Relaxed structures from a DFT study of these cases:
- an O vacancy with added H near the interface of amorphous Al2O3 on amorphous InGaZnO4
- an O vacancy near the interface of amorphous Al2O3 on amorphous InGaZnO4

They can include metastable forms and reference structures, such as a clean host or a free molecule. Learned potentials proposed many of the starting structures, and made any amorphous part.

A periodic cell (Al52Ga20HIn20O157Zn20, charge +2, net moment 1 μB), relaxed in r2SCAN:
270
Lattice="11 0 0 0 11 0 0 0 25.6374" pbc="T T T"
O 7.563 9.491 0.229
O 0.278 9.921 0.231
Ga 8.299 3.754 0.309
In 2.572 3.96 0.499
Zn 6.952 0.269 0.689
Zn 3.551 0.551 0.687
O 5.692 7.19 0.654
In 9.404 9.099 1.047
Ga 5.689 5.306 1.075
O 8.962 5.333 1.09
In 3.574 7.519 1.084
O 1.391 7.724 1.145
O 5.837 3.242 1.169
In 10.941 6.149 1.165
O 3.836 5.39 1.341
O 9.089 2.667 1.608
Zn 10.993 2.91 1.637
O 3.326 9.838 1.625
O 0.412 0.981 1.738
O 3.097 2.211 1.658
Zn 1.448 9.651 1.838
O 0.926 4.496 2.186
O 5.813 0.3 2.368
O 8.769 10.624 2.449
O 9.63 7.557 2.538
Ga 5.758 2.136 2.565
O 6.389 5.578 2.865
Zn 8.437 5.83 2.935
Ga 10.343 0.328 3.063
O 4.284 7.721 3.1
Ga 2.835 2.042 3.449
Zn 8.828 2.907 3.493
O 0.374 9.751 3.494
In 4.245 9.907 3.513
O 1.024 6.734 3.748
O 7.127 2.131 3.82
O 4.582 2.719 3.902
Zn 4.963 4.727 3.949
Ga 1.328 4.894 3.981
Ga 10.707 8.006 3.978
In 7.343 10.941 4.107
O 2.913 0.411 4.258
O 1.617 3.036 4.345
O 9.352 4.57 4.257
Zn 2.847 7.149 4.262
In 6.018 7.349 4.285
O 10.079 1.485 4.473
O 5.988 9.42 4.512
O 3.196 5.222 4.592
O 7.917 6.93 4.987
Zn 1.554 10.213 5.031
O 2.924 8.864 5.129
Ga 5.763 2.47 5.472
O 6.166 4.292 5.524
O 8.72 10.062 5.455
Zn 0.123 2.952 5.619
O 10.64 8.166 5.788
O 0.85 4.911 5.938
In 8.256 5.028 5.937
O 6.662 0.963 5.965
O 5.078 6.863 6.151
In 9.728 0.546 6.435
In 2.809 4.084 6.4
O 4.199 2.388 6.596
In 8.633 8.254 6.565
Zn 0.281 6.56 6.716
O 0.769 10.77 6.725
In 3.866 8.327 6.908
Zn 2.807 0.953 6.981
O 9.759 2.618 7.035
O 1.541 2.494 7.112
O 4.18 10.447 7.283
Zn 5.647 5.401 7.357
O 9.38 6.342 7.373
O 1.732 7.717 7.607
In 6.373 10.851 7.655
O 7.43 4.435 7.783
O 7.054 8.855 7.834
Ga 0.783 9.313 7.869
O 4.01 4.531 8.096
O 8.451 0.437 8.15
In 8.091 2.568 8.489
Ga 4.422 2.707 8.547
O 6.087 1.869 8.668
In 0.251 3.002 8.684
O 10.111 9.109 8.679
Zn 8.522 5.557 8.986
O 4.193 8.373 9.013
O 3.314 1.2 9.126
Ga 3.874 10.285 9.172
O 5.965 6.107 9.3
O 1.955 9.821 9.31
O 9.48 3.863 9.591
Zn 2.296 7.731 9.57
In 6.28 8.152 9.641
O 10.909 1.23 9.75
O 5.656 10.397 9.898
O 1.669 3.811 9.957
In 9.352 10.928 9.99
Zn 1.632 0.54 10.119
Ga 9.976 7.934 10.152
Ga 4.692 5.246 10.286
O 8.338 7.048 10.26
O 4.554 3.38 10.403
O 0.537 7.04 10.366
Zn 6.153 1.34 10.579
O 8.107 1.563 10.602
O 3.225 6.418 10.696
Ga 2.884 2.96 11.158
In 1.31 5.387 11.352
O 9.75 9.377 11.364
In 9.32 2.987 11.565
O 2.168 1.387 11.752
O 3.352 9.265 11.829
Zn 7.498 6.184 11.917
O 5.891 8.376 11.938
Ga 4.199 7.45 11.992
O 5.387 5.825 12.054
Zn 5.055 10.238 12.138
O 5.294 1.116 12.248
O 10.793 4.281 12.273
O 2.728 4.262 12.43
O 7.959 4.395 12.42
O 10.122 1.375 12.838
Ga 0.971 1.247 13.125
Ga 9.787 8.814 13.129
O 8.312 7.601 13.235
Ga 2.265 9.06 13.329
Zn 4.2 4.959 13.401
O 3.237 7.295 13.546
O 0.534 8.099 13.478
Ga 6.703 8.328 13.735
Ga 5.858 1.775 13.837
O 1.441 10.679 13.929
Al 0.139 4.05 13.96
O 6.36 10.097 13.997
O 7.614 2.301 14.109
Al 7.987 4.052 14.128
O 4.966 3.324 14.237
O 1.046 2.607 14.34
O 1.149 5.407 14.346
O 9.52 9.924 14.555
In 9.279 1.055 14.793
H 4.173 3.173 14.831
O 9.598 3.943 14.855
Al 0.683 7.002 14.882
O 7.336 5.412 15.082
O 3.126 9.235 15.077
O 5.72 7.581 15.218
O 4.072 5.688 15.33
Al 3.678 7.531 15.358
Al 6.298 10.783 15.591
O 10.141 7.192 15.684
Al 1.947 10.404 15.684
O 2.967 3.443 15.887
Al 2.209 5.096 15.873
Al 5.757 5.768 15.909
Al 1.336 2.478 16.141
O 2.007 6.93 16.07
Al 9.803 8.98 16.066
O 7.842 0.268 16.242
Al 8.522 6.484 16.156
O 2.235 0.983 16.31
O 8.137 8.316 16.278
O 10.492 1.872 16.379
O 0.464 9.615 16.378
O 0.644 4.22 16.567
Al 9.83 3.565 16.725
O 5.512 9.771 16.765
Al 6.512 8.265 16.966
O 5.594 4.333 17.052
O 7.994 2.776 17.201
O 8.897 5.09 17.213
Al 3.977 3.68 17.308
O 6.802 6.476 17.323
O 4.1 7.651 17.305
Al 7.262 4.279 17.679
O 2.721 10.127 17.668
Al 7.846 1.134 17.802
O 2.768 5.049 17.805
Al 4.204 9.314 17.878
O 4.189 2.16 18.095
O 1.494 2.483 18.125
Al 0.971 9.541 18.107
Al 2.598 1.008 18.185
Al 2.753 6.837 18.218
Al 1.085 4.255 18.496
O 6.402 0.536 18.636
O 10.226 3.429 18.576
O 1.402 7.913 18.577
O 10.184 9.06 18.563
O 6.772 8.537 18.723
O 9.295 0.774 18.754
Al 10.852 1.753 18.795
O 0.131 5.717 18.829
O 0.854 0.161 18.867
Al 9.455 5.018 19.246
Al 7.237 6.817 19.174
O 8.968 6.815 19.319
Al 10.721 7.401 19.273
O 7.48 4.737 19.36
Al 5.086 1.517 19.532
O 4.553 9.325 19.641
Al 9.465 10.259 19.675
Al 6.364 9.975 19.838
O 3.341 0.794 19.882
O 3.462 6.708 19.869
O 1.866 4.218 20.256
O 5.953 6.385 20.32
O 0.436 1.869 20.524
O 5.998 2.8 20.471
O 7.979 10.194 20.535
Al 4.832 7.736 20.729
Al 0.968 0.147 20.77
Al 6.154 4.623 20.806
O 5.564 0.35 20.909
O 2.05 9.71 20.852
O 9.782 4.707 20.966
Al 2.932 5.455 20.989
O 0.097 7.443 21
Al 3.743 10.403 20.991
O 10.429 10.337 21.106
O 6.201 8.765 21.45
Al 1.315 3.02 21.457
O 4.363 4.566 21.598
Al 6.6 1.655 21.846
Al 0.064 5.77 21.841
Al 1.649 8.141 21.776
O 3.621 8.241 21.991
O 1.846 6.264 22.121
Al 7.579 9.611 22.164
O 8.263 2.343 22.261
O 7.187 4.867 22.305
Al 8.863 4.194 22.407
O 2.699 2.441 22.471
O 1.012 0.405 22.571
O 0.483 3.997 22.638
O 3.862 10.914 22.779
Al 4.132 3.383 22.912
Al 10.596 10.214 22.902
O 6.979 0.101 23.029
O 9.048 9.069 23.013
O 5.603 2.414 23.133
O 9.794 5.931 23.116
Al 2.474 0.856 23.32
O 0.746 8.808 23.279
O 5.017 6.425 23.583
Al 4.145 7.9 23.631
Al 6.575 5.763 23.718
Al 9.278 7.454 23.784
Al 5.344 10.825 23.767
Al 8.711 1.727 23.882
O 9.998 0.532 24.198
O 9.325 3.543 24.201
O 7.576 7.165 24.206
O 5.362 9.114 24.246
Al 0.11 3.954 24.33
O 4.045 3.487 24.68
O 2.832 8.05 24.769
O 2.155 0.556 24.983
Al 5.708 2.66 25.019
Al 1.046 8.387 25.021
O 6.691 4.608 25.096
O 5.199 0.82 25.244
O 7.503 1.967 25.186
O 0.999 5.171 25.216
Al 6.558 8.227 25.211
O 0.591 2.595 25.346
O 10.261 7.666 25.251
Al 0.445 0.758 25.503

A periodic cell (Al52Ga20HIn20O157Zn20, charge +3), relaxed in r2SCAN:
270
Lattice="11 0 0 0 11 0 0 0 25.6374" pbc="T T T"
O 7.557 9.5 0.21
O 0.271 9.92 0.216
Ga 8.308 3.755 0.306
In 2.571 3.956 0.513
Zn 6.979 0.283 0.71
Zn 3.566 0.542 0.687
O 5.683 7.2 0.661
In 9.393 9.1 1.026
Ga 5.688 5.31 1.071
O 8.963 5.331 1.09
In 3.568 7.513 1.093
O 5.828 3.248 1.163
In 10.938 6.146 1.159
O 1.389 7.727 1.15
O 3.835 5.386 1.36
O 9.097 2.665 1.608
Zn 10.998 2.911 1.637
O 0.409 0.976 1.732
O 3.11 2.188 1.686
O 3.285 9.887 1.702
Zn 1.412 9.652 1.834
O 0.935 4.499 2.171
O 5.786 0.304 2.38
O 8.722 10.65 2.401
O 9.592 7.562 2.518
Ga 5.705 2.142 2.55
O 6.371 5.59 2.863
Zn 8.411 5.833 2.925
Ga 10.297 0.346 3.03
O 4.258 7.725 3.114
Ga 2.815 2.045 3.47
Zn 8.81 2.928 3.486
O 0.308 9.749 3.472
In 4.182 9.909 3.579
O 0.97 6.712 3.744
O 7.094 2.166 3.795
O 4.559 2.73 3.911
Zn 4.931 4.742 3.93
Ga 1.282 4.879 3.99
Ga 10.652 7.991 3.964
In 7.302 10.944 4.069
O 9.353 4.588 4.25
Zn 2.797 7.129 4.218
O 1.544 3.021 4.299
In 5.989 7.356 4.302
O 2.871 0.471 4.458
O 10.027 1.482 4.453
O 5.937 9.437 4.548
O 3.162 5.209 4.6
O 7.891 6.932 4.982
Zn 1.417 10.146 5.049
O 2.838 8.853 5.103
Ga 5.825 2.518 5.435
O 8.658 10.034 5.417
O 6.179 4.342 5.507
Zn 0.139 2.902 5.628
O 10.611 8.149 5.774
O 6.721 1.005 5.946
In 8.269 5.037 5.941
O 0.844 4.897 5.974
O 5.027 6.861 6.159
In 9.643 0.54 6.392
In 2.813 4.129 6.447
Zn 2.933 0.976 6.534
In 8.606 8.241 6.545
O 4.264 2.454 6.578
Zn 0.263 6.557 6.737
O 0.62 10.733 6.703
In 3.75 8.285 6.891
O 9.777 2.604 7.033
O 1.608 2.446 7.07
O 4.178 10.468 7.153
Zn 5.657 5.4 7.339
O 9.357 6.351 7.384
O 1.671 7.721 7.647
In 6.388 10.838 7.583
O 7.427 4.435 7.792
O 7.042 8.852 7.816
Ga 0.709 9.313 7.875
O 4.038 4.531 8.148
O 8.449 0.426 8.154
In 8.104 2.566 8.488
Ga 4.433 2.673 8.531
O 6.102 1.836 8.632
In 0.284 2.971 8.642
O 10.085 9.099 8.779
Zn 8.518 5.567 9.011
O 4.118 8.411 8.962
Ga 3.813 10.358 8.993
O 3.361 1.226 9.197
O 1.922 9.896 9.228
O 5.965 6.134 9.309
O 9.508 3.863 9.566
In 6.196 8.172 9.587
Zn 2.277 7.869 9.714
O 10.882 1.287 9.838
O 5.591 10.354 9.825
O 1.687 3.782 9.947
In 9.364 10.908 9.997
Zn 1.621 0.582 10.086
Ga 4.681 5.215 10.227
O 8.34 7.007 10.349
Ga 9.964 7.926 10.264
O 4.607 3.357 10.415
Zn 6.174 1.288 10.517
O 0.56 7.081 10.474
O 8.111 1.548 10.607
O 3.235 6.37 10.673
Ga 2.919 2.92 11.12
In 1.346 5.362 11.348
In 9.381 2.968 11.52
O 9.714 9.391 11.45
O 3.072 9.107 11.701
Zn 4.628 10.214 11.748
O 2.227 1.346 11.75
Zn 7.488 6.148 12.009
O 5.671 8.474 12.026
O 5.381 5.769 12.111
Ga 4.138 7.303 12.063
O 5.323 0.898 12.159
O 10.809 4.294 12.273
O 2.754 4.192 12.445
O 7.962 4.313 12.438
O 10.157 1.382 12.839
Ga 1.007 1.271 13.1
Ga 9.701 8.862 13.232
O 8.155 7.727 13.293
Ga 2.139 9.007 13.314
Zn 4.34 4.596 13.399
O 3.092 7.283 13.542
O 0.417 8.115 13.601
Ga 6.077 1.33 13.72
Ga 6.543 8.537 13.683
O 1.432 10.69 13.906
Al 0.129 4.069 13.963
Al 7.977 3.93 14.134
O 7.639 2.154 14.191
O 5.007 2.824 14.214
O 6.507 10.399 14.247
O 1.035 2.619 14.346
O 1.048 5.476 14.408
O 9.463 9.958 14.676
In 9.434 1.098 14.841
H 4.214 2.715 14.79
O 9.591 3.862 14.864
O 7.34 5.371 15.011
Al 0.593 7.061 15.032
O 3.13 9.236 15.035
O 5.645 7.614 15.147
O 4.083 5.649 15.221
Al 3.668 7.528 15.273
Al 1.988 10.437 15.637
Al 2.217 5.1 15.838
Al 5.759 5.732 15.79
O 10.022 7.323 15.85
O 2.976 3.453 15.857
Al 7.038 10.184 15.907
Al 1.368 2.501 16.146
Al 8.447 6.497 16.147
O 2.044 6.94 16.119
O 2.277 1.008 16.287
O 7.889 8.57 16.26
Al 9.764 9.127 16.312
O 0.517 9.65 16.346
O 8.231 0.246 16.493
O 10.566 1.896 16.459
O 0.669 4.242 16.574
Al 9.865 3.586 16.745
O 5.599 9.785 16.83
O 5.613 4.345 16.978
Al 6.249 8.111 17.068
O 8.012 2.812 17.231
O 8.918 5.109 17.179
O 6.853 6.441 17.223
Al 4.003 3.691 17.264
O 4.213 7.691 17.312
Al 7.269 4.326 17.654
O 2.756 10.17 17.651
O 2.817 5.07 17.779
Al 7.918 1.217 17.93
Al 4.239 9.4 17.883
O 4.244 2.182 18.067
O 1.55 2.511 18.13
Al 1.028 9.603 18.06
Al 2.655 1.052 18.165
Al 2.772 6.871 18.173
O 10.121 9.128 18.387
Al 1.135 4.285 18.489
O 1.413 7.975 18.547
O 10.272 3.471 18.584
O 6.458 0.547 18.661
Al 10.906 1.793 18.809
O 0.177 5.756 18.791
O 6.72 8.436 18.775
O 0.868 0.175 18.865
O 9.335 0.884 18.913
Al 9.502 5.049 19.22
Al 10.756 7.429 19.227
O 7.485 4.811 19.336
Al 7.276 6.785 19.264
O 9.01 6.852 19.278
Al 5.128 1.541 19.52
O 4.564 9.366 19.646
Al 9.496 10.293 19.663
O 3.469 6.738 19.837
O 3.386 0.834 19.857
Al 6.379 9.963 19.85
O 1.883 4.247 20.247
O 5.951 6.384 20.373
O 0.49 1.883 20.531
O 6.033 2.824 20.462
O 8.01 10.136 20.511
Al 4.836 7.759 20.725
Al 0.992 0.158 20.774
Al 6.14 4.628 20.841
O 5.591 0.374 20.909
O 9.788 4.748 20.943
O 2.099 9.745 20.856
Al 2.945 5.488 20.974
O 0.122 7.483 20.954
Al 3.78 10.464 20.986
O 10.473 10.3 21.081
Al 1.34 3.051 21.458
O 6.197 8.79 21.46
O 4.358 4.575 21.602
Al 0.069 5.806 21.822
Al 1.674 8.165 21.765
Al 6.617 1.676 21.856
O 3.624 8.213 21.997
O 1.843 6.282 22.102
Al 7.592 9.62 22.165
O 8.282 2.358 22.258
O 7.204 4.874 22.311
Al 8.89 4.216 22.402
O 2.702 2.453 22.483
O 1.017 0.404 22.576
O 0.472 4.015 22.624
O 3.88 10.937 22.776
Al 4.13 3.399 22.927
Al 10.611 10.211 22.897
O 6.993 0.113 23.023
O 9.061 9.079 23.01
O 5.612 2.441 23.131
O 9.793 5.956 23.089
Al 2.479 0.861 23.325
O 0.76 8.805 23.27
O 5.02 6.414 23.608
Al 4.148 7.89 23.638
Al 6.586 5.765 23.727
Al 9.278 7.463 23.783
Al 5.359 10.827 23.77
Al 8.728 1.743 23.881
O 10.007 0.541 24.191
O 9.342 3.558 24.201
O 7.578 7.173 24.209
O 5.359 9.115 24.241
Al 0.129 3.956 24.325
O 4.043 3.485 24.694
O 2.84 8.061 24.783
O 2.167 0.547 24.988
Al 5.715 2.666 25.02
Al 1.05 8.385 25.016
O 6.699 4.614 25.102
O 5.213 0.823 25.247
O 7.514 1.979 25.183
O 1.01 5.179 25.209
O 10.267 7.663 25.244
Al 6.55 8.231 25.212
O 0.614 2.598 25.343
Al 0.452 0.759 25.495

A periodic cell (Al52Ga20HIn20O157Zn20, charge +1), relaxed in r2SCAN:
270
Lattice="11 0 0 0 11 0 0 0 25.6374" pbc="T T T"
O 7.564 9.486 0.228
O 0.281 9.919 0.228
Ga 8.295 3.752 0.31
In 2.566 3.959 0.491
Zn 6.944 0.263 0.681
Zn 3.548 0.552 0.685
O 5.699 7.186 0.657
In 9.407 9.098 1.048
Ga 5.687 5.302 1.077
O 8.96 5.33 1.092
In 3.576 7.517 1.075
O 1.391 7.722 1.135
O 5.834 3.234 1.172
In 10.94 6.147 1.166
O 3.833 5.39 1.323
O 3.091 2.215 1.647
O 9.083 2.665 1.608
Zn 10.988 2.904 1.637
O 3.338 9.823 1.599
O 0.406 0.977 1.735
Zn 1.46 9.65 1.833
O 0.925 4.489 2.182
O 5.82 0.295 2.359
O 9.642 7.55 2.534
O 8.784 10.612 2.457
Ga 5.779 2.128 2.572
O 6.391 5.563 2.864
Zn 8.443 5.823 2.946
Ga 10.358 0.315 3.076
O 4.293 7.71 3.09
Ga 2.842 2.038 3.44
Zn 8.841 2.892 3.501
O 0.395 9.743 3.491
In 4.262 9.894 3.49
O 1.048 6.729 3.729
O 7.144 2.11 3.826
O 4.592 2.7 3.903
Zn 4.982 4.708 3.967
Ga 1.341 4.888 3.975
Ga 10.728 7.997 3.969
In 7.361 10.932 4.122
O 2.91 0.385 4.189
O 1.624 3.026 4.343
O 9.359 4.559 4.257
Zn 2.868 7.138 4.272
In 6.026 7.336 4.285
O 10.094 1.479 4.48
O 6.007 9.405 4.485
O 3.209 5.207 4.581
O 7.926 6.913 4.983
Zn 1.584 10.209 5.034
O 2.95 8.858 5.122
Ga 5.75 2.448 5.494
O 6.177 4.265 5.53
O 8.751 10.066 5.459
Zn 0.128 2.956 5.628
O 10.649 8.15 5.772
O 0.861 4.913 5.922
In 8.27 5.012 5.946
O 6.64 0.933 5.969
O 5.072 6.85 6.139
In 2.814 4.074 6.398
In 9.75 0.547 6.46
O 4.189 2.37 6.607
In 8.652 8.249 6.566
Zn 0.299 6.561 6.718
O 0.799 10.767 6.724
In 3.89 8.336 6.914
O 9.751 2.627 7.035
Zn 2.788 0.95 7.053
O 1.531 2.502 7.121
O 4.162 10.446 7.297
Zn 5.654 5.409 7.373
O 9.403 6.327 7.367
O 1.747 7.723 7.597
In 6.378 10.851 7.689
O 7.438 4.439 7.789
O 7.053 8.833 7.804
Ga 0.808 9.323 7.889
O 4.01 4.533 8.074
O 8.455 0.434 8.153
In 8.09 2.567 8.511
Ga 4.431 2.72 8.565
O 10.119 9.098 8.649
O 6.092 1.888 8.697
In 0.251 3 8.708
Zn 8.547 5.547 8.987
O 4.206 8.369 9.02
O 3.325 1.198 9.143
Ga 3.901 10.278 9.202
O 5.962 6.116 9.295
O 1.972 9.805 9.336
O 10.944 1.161 9.646
O 9.482 3.851 9.613
Zn 2.309 7.711 9.557
In 6.301 8.168 9.648
O 5.713 10.405 9.829
O 1.676 3.809 9.966
In 9.354 10.937 10.005
Zn 1.652 0.527 10.148
Ga 9.989 7.931 10.125
O 8.35 7.055 10.231
Ga 4.704 5.27 10.313
O 0.54 7.022 10.339
O 4.546 3.41 10.401
Zn 6.148 1.334 10.639
O 8.116 1.565 10.595
O 3.229 6.439 10.715
Ga 2.898 2.965 11.18
O 9.771 9.367 11.342
In 1.31 5.386 11.361
In 9.274 2.992 11.617
O 2.152 1.402 11.761
Zn 7.504 6.207 11.889
O 5.932 8.384 11.906
O 3.407 9.319 11.869
O 5.4 5.857 12.048
Ga 4.227 7.5 11.984
O 5.316 1.164 12.305
O 10.789 4.279 12.273
O 2.734 4.277 12.436
O 7.958 4.44 12.415
Zn 5.104 10.283 12.355
O 10.121 1.355 12.812
Ga 0.956 1.252 13.136
Ga 9.803 8.803 13.105
O 8.351 7.569 13.217
Ga 2.281 9.072 13.335
Zn 4.205 5.002 13.39
O 3.267 7.306 13.543
O 0.554 8.098 13.464
Ga 6.738 8.27 13.742
O 1.438 10.683 13.932
O 7.647 2.32 14.044
Al 0.124 4.068 13.964
O 6.366 10 14.007
Ga 5.785 1.735 14.053
Al 7.961 4.057 14.119
O 5.066 3.456 14.232
O 1.029 2.622 14.336
O 1.156 5.414 14.339
O 9.526 9.921 14.515
In 9.211 1.053 14.772
H 4.29 3.298 14.83
O 9.586 3.999 14.857
Al 0.687 7.006 14.877
O 7.331 5.418 15.094
O 3.107 9.232 15.092
O 5.715 7.557 15.224
O 4.048 5.697 15.358
Al 3.68 7.535 15.367
Al 6.2 10.873 15.542
O 10.142 7.191 15.666
Al 1.928 10.408 15.689
O 2.957 3.445 15.888
Al 2.213 5.099 15.869
Al 5.746 5.763 15.916
Al 9.786 8.985 16.022
Al 1.319 2.484 16.134
Al 8.525 6.472 16.144
O 1.995 6.934 16.078
O 7.829 0.207 16.235
O 2.202 0.984 16.322
O 8.143 8.294 16.262
O 10.47 1.88 16.355
O 0.439 9.617 16.382
O 0.634 4.227 16.566
Al 9.813 3.566 16.71
O 5.499 9.778 16.749
Al 6.516 8.294 16.939
O 5.581 4.334 17.07
O 7.98 2.766 17.184
O 8.885 5.09 17.225
Al 3.963 3.678 17.306
O 6.786 6.488 17.331
O 4.08 7.659 17.308
Al 7.252 4.266 17.678
O 2.703 10.129 17.676
Al 7.833 1.11 17.763
O 2.753 5.05 17.814
Al 4.199 9.326 17.858
O 4.163 2.166 18.112
O 1.474 2.485 18.13
Al 0.95 9.54 18.11
Al 2.579 1.011 18.185
Al 2.737 6.843 18.207
Al 1.07 4.26 18.485
O 6.392 0.544 18.639
O 10.209 3.43 18.571
O 1.386 7.912 18.583
O 10.178 9.06 18.595
O 9.278 0.777 18.747
O 6.778 8.558 18.71
Al 10.834 1.756 18.791
O 0.116 5.717 18.838
O 0.836 0.161 18.872
Al 7.224 6.835 19.15
Al 9.437 5.015 19.241
O 8.952 6.811 19.331
Al 10.704 7.402 19.279
O 7.471 4.717 19.363
Al 5.073 1.519 19.53
O 4.547 9.329 19.633
Al 9.454 10.27 19.677
Al 6.358 9.988 19.821
O 3.321 0.794 19.891
O 3.451 6.713 19.865
O 1.855 4.221 20.257
O 5.948 6.39 20.306
O 0.42 1.872 20.527
O 5.981 2.8 20.477
O 7.967 10.206 20.537
Al 4.825 7.74 20.711
Al 0.96 0.15 20.767
Al 6.153 4.627 20.791
O 5.551 0.351 20.91
O 2.038 9.707 20.857
O 9.773 4.702 20.966
Al 2.926 5.457 20.98
O 0.085 7.44 21.008
Al 3.734 10.399 20.985
O 10.415 10.349 21.112
O 6.193 8.763 21.447
Al 1.31 3.019 21.451
O 4.358 4.574 21.596
Al 6.59 1.654 21.84
Al 0.058 5.764 21.836
Al 1.641 8.137 21.772
O 3.618 8.238 21.985
O 1.841 6.263 22.119
Al 7.569 9.61 22.156
O 8.254 2.34 22.259
O 7.179 4.867 22.302
Al 8.852 4.189 22.401
O 2.696 2.441 22.468
O 1.006 0.406 22.572
O 0.48 3.993 22.638
O 3.854 10.908 22.779
Al 4.13 3.385 22.904
Al 10.59 10.215 22.9
O 6.974 0.099 23.029
O 9.039 9.067 23.011
O 5.599 2.412 23.132
O 9.792 5.926 23.118
Al 2.47 0.857 23.316
O 0.738 8.807 23.277
O 5.013 6.422 23.595
Al 4.144 7.898 23.622
Al 6.571 5.759 23.717
Al 9.276 7.452 23.779
Al 5.338 10.822 23.76
Al 8.702 1.722 23.879
O 9.99 0.529 24.199
O 9.316 3.54 24.198
O 7.574 7.159 24.204
O 5.36 9.111 24.245
Al 0.1 3.954 24.326
O 4.041 3.486 24.675
O 2.829 8.047 24.758
O 2.151 0.562 24.981
Al 5.702 2.656 25.018
Al 1.044 8.385 25.017
O 6.688 4.604 25.096
O 5.193 0.816 25.238
O 7.498 1.962 25.185
O 0.992 5.169 25.213
O 10.256 7.666 25.248
Al 6.558 8.223 25.209
O 0.581 2.594 25.343
Al 0.441 0.757 25.501
